Relaxed point defects in AgCuHgSnTe4 (I-4)

Each is one defect in a periodic cell, named by the atoms that it adds and removes. Nearby atoms may have rearranged, and its site needn't be the most stable one. Unless it was free, the lattice is the bulk crystal's, which may come from another functional.

One interstitial As atom (Ag6AsCu6Hg6Sn6Te24, charge -3), relaxed in r2SCAN:
49
Lattice="3.2039 -9.6116 -6.245 3.2039 9.6116 -6.245 9.6116 -3.2039 6.245" pbc="T T T"
Ag 6.358 -0.172 -12.343
Hg 6.306 3.122 -9.364
Hg 7.844 -3.722 -8.462
Te 4.631 1.366 -7.94
Te 4.627 -4.943 -7.502
Te 7.993 -1.087 -7.455
Cu 6.361 -6.41 -6.335
Ag 9.543 3.216 -6.294
Ag 9.662 -3.035 -6.241
Cu 6.138 0.267 -6.234
Te 5.097 4.464 -5.703
Te 4.903 -7.955 -4.853
Te 7.911 -4.864 -4.927
Te 4.862 -1.524 -4.938
Te 7.663 1.77 -4.848
Te 11.219 -1.321 -4.748
Te 14.914 -5.435 -4.477
As 3.102 4.969 -4.123
Sn 12.853 -3.431 -3.668
Hg 9.369 0.201 -3.363
Sn 6.452 -3.144 -3.271
Sn 6.414 -9.587 -3.158
Hg 3.266 0.147 -3.211
Sn 12.735 3.206 -3.166
Hg 9.677 -6.354 -3.113
Sn 6.397 3.707 -3.057
Hg 9.504 6.262 -3.019
Te 4.777 -4.636 -1.616
Te 11.13 -4.523 -1.564
Te 1.627 -1.597 -1.597
Te 10.899 1.856 -1.559
Te 8.082 -8.043 -1.501
Te 7.997 -1.622 -1.495
Te 4.762 1.779 -1.486
Te 11.087 -11.233 -1.341
Te 8.3 4.751 -0.986
Ag 12.425 -0.144 -0.504
Cu 3.188 -3.094 -0.278
Cu 9.558 -9.597 -0.086
Cu 9.503 -3.154 -0.108
Ag 12.586 -6.276 -0.033
Ag 6.314 0.012 0.034
Cu 9.836 3.252 0.348
Te 11.031 -8.059 1.386
Te 8.051 -4.718 1.372
Te 4.621 -1.766 1.418
Te 10.997 -1.671 1.353
Te 8.146 1.618 1.459
Sn 9.56 -0.079 3.229

One interstitial As atom (Ag6AsCu6Hg6Sn6Te24, charge -1), relaxed in r2SCAN:
49
Lattice="3.2039 -9.6116 -6.245 3.2039 9.6116 -6.245 9.6116 -3.2039 6.245" pbc="T T T"
Sn 9.529 -0.055 -9.413
Hg 6.438 3.087 -9.336
Hg 6.509 -3.275 -9.247
Te 4.785 -4.888 -7.631
Te 7.942 -1.474 -7.571
Te 4.845 1.492 -7.609
Te 13.799 -2.144 -7.019
Ag 9.396 2.964 -6.371
Cu 6.372 -6.35 -6.277
Ag 9.695 -3.287 -6.275
Cu 6.347 6.413 -6.296
Cu 6.335 -0.024 -6.199
Ag 3.319 9.438 -6.098
Cu 12.618 -0.098 -6.002
Te 4.906 -7.938 -4.846
Te 7.88 -4.859 -4.835
Te 4.841 -1.584 -4.797
Te 4.909 4.882 -4.818
Te 14.325 -4.96 -4.693
Te 7.747 1.545 -4.721
Te 11.052 -1.531 -4.563
Hg 9.596 -6.478 -3.164
Sn 6.376 -3.224 -3.112
Sn 12.828 -3.185 -3.125
Hg 3.222 0.122 -3.147
Sn 12.902 3.079 -3.113
Hg 9.437 0.105 -2.951
Sn 6.546 3.446 -2.984
Te 8.388 5.201 -1.708
Te 8.057 -8.241 -1.458
Te 11.159 -4.682 -1.47
Te 1.688 -1.699 -1.506
Te 4.712 1.85 -1.485
Te 4.704 -4.716 -1.416
Te 11.092 1.827 -1.382
Te 7.912 -1.694 -1.304
Cu 9.582 3.555 -0.217
Cu 9.663 -3.136 -0.102
Ag 12.817 0.094 -0.051
Ag 12.696 -6.437 0.055
Ag 6.28 0.189 0.067
Te 8.407 -5.31 0.971
Te 8.167 1.931 1.177
Te 4.56 -1.612 1.345
Te 11.111 -8.254 1.446
Te 11.11 -1.587 1.358
Hg 7.749 -2.905 1.951
Sn 9.559 0.18 2.967
As 7.142 -0.864 3.255

One interstitial As atom (Ag6AsCu6Hg6Sn6Te24, charge -2, atomic moments summing to 0.7 μB), loosely relaxed in r2SCAN:
49
Lattice="3.2039 -9.6116 -6.245 3.2039 9.6116 -6.245 9.6116 -3.2039 6.245" pbc="T T T"
Hg 6.239 3.044 -9.353
Hg 6.026 -2.882 -9.182
Te 7.889 -1.34 -7.668
Te 4.686 1.269 -7.712
Te 4.788 -4.895 -7.606
Ag 9.504 -3.224 -6.439
Cu 6.385 -6.374 -6.26
Ag 3.219 -3.02 -6.219
Cu 6.262 6.417 -6.152
Ag 3.45 3.323 -6.081
Cu 6.699 0.281 -6.049
As 6.185 2.624 -5.681
Te 11.225 -1.502 -5.102
Te 14.235 -4.888 -5.041
Te 7.847 -4.793 -4.881
Te 5.087 -1.461 -4.861
Te 4.884 -7.92 -4.835
Te 8.484 1.416 -4.517
Te 4.641 5.273 -4.51
Sn 12.697 -3.207 -3.442
Hg 9.595 -6.361 -3.324
Sn 6.422 -9.604 -3.18
Hg 3.289 -0.038 -3.216
Sn 6.286 3.236 -3.122
Sn 12.838 3.154 -3.135
Hg 9.633 6.366 -3.121
Sn 6.125 -3.434 -3.003
Hg 9.903 -0.511 -2.849
Te 8.171 -8.093 -1.577
Te 11.13 -4.72 -1.597
Te 11.185 -11.109 -1.474
Te 1.73 -1.713 -1.496
Te 7.96 -1.859 -1.403
Te 4.645 1.648 -1.37
Te 11.237 1.583 -1.429
Te 8.092 4.697 -1.447
Te 4.411 -5.115 -1.02
Cu 9.606 3.094 -0.171
Cu 9.664 -9.555 -0.1
Cu 9.71 -3.191 -0.104
Ag 0.066 -0.017 -0.056
Ag 6.676 -6.457 0.04
Ag 6.386 -0.039 -0.02
Te 11.181 -1.648 1.349
Te 8.131 1.622 1.326
Te 11.157 -8.052 1.364
Te 8.25 -4.689 1.425
Te 4.699 -1.721 1.403
Sn 9.654 0.001 3.058
